Relaxed structures: Fm-3m NaBr(110) on Cc Cu2SiS3(010)

3 cells of NaBr(110) on 2 of Cu2SiS3(010), with [1-12] along [101]; the film is strained by +1.9% and −0.3% in the plane and −0.4% along its normal. The learned potential PET-MAD placed the film on the substrate, for up to three pairs of terminations. DFT then relaxed up to 6 Å on each side of the interface, with the rest of the substrate held and the rest of the film rigid, and the same atoms of each slab alone.

The interface (27 Br, 32 Cu, 27 Na, 48 S and 16 Si atoms), relaxed in r2SCAN+rVV10:
150
Lattice="4.2906 5.9656 0 -8.2422 5.9656 0 0 0 53.76" pbc="T T F"
S 0.128 2.326 6.905
S -1.847 8.292 6.905
S -4.173 5.192 7.037
S 2.093 5.192 7.037
Cu -0.395 0.334 7.783
Si -4.512 3.282 7.752
Si 1.754 3.282 7.752
Cu -2.371 6.299 7.783
S -3.074 2.322 8.922
Cu -0.787 2.967 8.887
S -5.05 8.287 8.922
Cu -2.763 8.933 8.887
Cu -5.047 5.957 9.012
Cu 1.22 5.957 9.012
S -7.241 5.27 9.189
S -0.974 5.27 9.189
Cu -4.102 2.993 10.828
Cu -6.078 8.959 10.828
S 0.008 2.228 10.915
Si -8.145 6.096 10.878
Si -1.879 6.096 10.878
S -1.968 8.194 10.915
S -3.974 5.309 10.984
S 2.293 5.309 10.984
S -7.11 5.3 12.673
S -0.844 5.3 12.673
Cu -0.987 2.99 12.803
Si -5.024 6.106 12.771
Si 1.243 6.106 12.771
S -5.111 8.199 12.766
S 1.155 8.199 12.766
Cu -2.963 8.956 12.803
Cu -0.013 0.014 14.543
S -4.135 5.275 14.477
S 2.131 5.275 14.477
Cu -1.989 5.98 14.543
S -0.014 2.292 14.725
Cu -4.134 2.997 14.658
Cu 2.132 2.997 14.658
S -1.99 8.258 14.725
Si -0.903 3.124 16.43
S -0.99 5.216 16.435
Cu -5.108 5.973 16.399
Cu 1.159 5.973 16.399
Si -2.878 9.089 16.43
S -2.966 11.182 16.435
S -2.989 2.317 16.528
S -4.965 8.283 16.528
S 0.144 2.317 18.206
S -1.832 8.283 18.206
Cu 0.001 0.007 18.336
Si -4.036 3.124 18.305
Si 2.231 3.124 18.305
S -4.123 5.216 18.299
S 2.143 5.216 18.299
Cu -1.975 5.973 18.336
S -3.147 2.292 20.01
S -5.123 8.258 20.01
Cu -1.001 2.997 20.077
Cu -2.976 8.963 20.077
Cu -5.122 5.98 20.191
Cu 1.145 5.98 20.191
S -7.269 5.275 20.258
S -1.002 5.275 20.258
Cu -4.12 2.99 21.932
Cu 2.146 2.99 21.932
Si 0.085 0.141 21.963
S -0.002 2.234 21.968
Si -1.891 6.106 21.963
S -1.978 8.199 21.968
S -3.977 5.3 22.062
S 2.289 5.3 22.062
S -7.12 5.314 23.762
S -0.848 5.315 23.76
Si -5.013 6.099 23.838
Si 1.252 6.111 23.834
S -5.107 8.195 23.823
S 1.16 8.204 23.83
Cu -0.989 3.01 23.877
Cu -2.972 8.973 23.875
S -4.094 5.239 25.518
S 2.15 5.258 25.535
Cu 0.03 0.065 25.689
Cu -1.963 6.073 25.659
S -0.023 2.345 25.827
S -1.969 8.343 25.815
Cu -6.083 8.913 25.752
Cu 0.227 8.885 25.802
Cu -5.462 6.33 26.898
Cu 0.706 6.357 26.857
Si -1.147 3.123 27.425
Si -3.036 9.12 27.451
S -1.091 5.232 27.603
S -4.994 8.371 27.669
S -3 11.239 27.65
S -3.084 2.372 27.78
Na 2.797 5.782 28.94
Br -0.177 2.442 29.5
Br -1.87 8.571 29.473
Na -5.67 6.959 30.029
Na -1.238 5.888 30.198
Br -5.316 9.707 30.805
Br -3.366 6.035 32.102
Br 0.71 6.324 32.216
Na -3.398 3.171 32.324
Na -3.15 9.284 32.332
Br -7.308 6.303 32.359
Na 0.895 3.246 32.522
Na 3.001 6.165 34.247
Br -1.294 3.226 34.327
Na -5.338 6.231 34.389
Na -1.239 6.207 34.356
Br -1.139 9.175 34.362
Br -5.262 9.189 34.518
Na -3.329 3.216 36.465
Na 0.848 3.216 36.465
Br -7.45 6.199 36.465
Br -3.273 6.199 36.465
Br 0.905 6.199 36.465
Na -3.216 9.182 36.465
Br -1.24 3.216 38.54
Na -5.362 6.199 38.54
Na -1.184 6.199 38.54
Na 2.994 6.199 38.54
Br -5.305 9.182 38.54
Br -1.127 9.182 38.54
Na -3.329 3.216 40.615
Na 0.848 3.216 40.615
Br -7.45 6.199 40.615
Br -3.273 6.199 40.615
Br 0.905 6.199 40.615
Na -3.216 9.182 40.615
Br -1.24 3.215 42.707
Na -5.364 6.199 42.659
Na -1.186 6.199 42.659
Na 2.991 6.199 42.659
Br -5.305 9.181 42.707
Br -1.127 9.181 42.707
Br -7.451 6.198 44.737
Br -3.273 6.198 44.737
Br 0.904 6.198 44.737
Na -3.323 3.217 44.861
Na 0.855 3.217 44.861
Na -3.21 9.183 44.861
Na -5.365 6.2 46.656
Na -1.188 6.2 46.656
Na 2.99 6.2 46.656
Br -1.234 3.214 46.876
Br -5.299 9.18 46.876
Br -1.121 9.18 46.876

The strained slab of Fm-3m NaBr(110) alone (27 Br and 27 Na atoms), relaxed in r2SCAN+rVV10:
54
Lattice="4.2906 5.9656 0 -8.2422 5.9656 0 0 0 30.24" pbc="T T F"
Br -1.212 3.228 6.785
Br -5.276 9.193 6.785
Br -1.099 9.193 6.785
Na -5.34 6.212 7.002
Na -1.163 6.212 7.002
Na 3.015 6.212 7.002
Na -3.302 3.229 8.799
Na 0.876 3.229 8.799
Na -3.189 9.195 8.799
Br -7.427 6.212 8.922
Br -3.249 6.212 8.922
Br 0.929 6.212 8.922
Br -1.214 3.229 10.955
Na -5.337 6.212 10.997
Na -1.159 6.212 10.997
Na 3.018 6.212 10.997
Br -5.279 9.195 10.955
Br -1.102 9.195 10.955
Na -3.304 3.231 13.044
Na 0.874 3.231 13.044
Br -7.425 6.214 13.044
Br -3.247 6.214 13.044
Br 0.93 6.214 13.044
Na -3.191 9.196 13.044
Br -1.215 3.231 15.119
Na -5.336 6.214 15.119
Na -1.159 6.214 15.119
Na 3.019 6.214 15.119
Br -5.28 9.196 15.119
Br -1.102 9.196 15.119
Na -3.304 3.231 17.194
Na 0.874 3.231 17.194
Br -7.425 6.214 17.194
Br -3.247 6.214 17.194
Br 0.93 6.214 17.194
Na -3.191 9.196 17.194
Na -5.338 6.213 19.238
Na -1.161 6.213 19.238
Na 3.017 6.213 19.238
Br -1.215 3.23 19.286
Br -5.279 9.195 19.286
Br -1.102 9.195 19.286
Br -7.426 6.213 21.316
Br -3.248 6.213 21.316
Br 0.929 6.213 21.316
Na -3.297 3.232 21.44
Na 0.88 3.232 21.44
Na -3.184 9.197 21.44
Na -5.34 6.215 23.235
Na -1.162 6.215 23.235
Na 3.015 6.215 23.235
Br -1.209 3.229 23.455
Br -5.274 9.195 23.455
Br -1.096 9.195 23.455
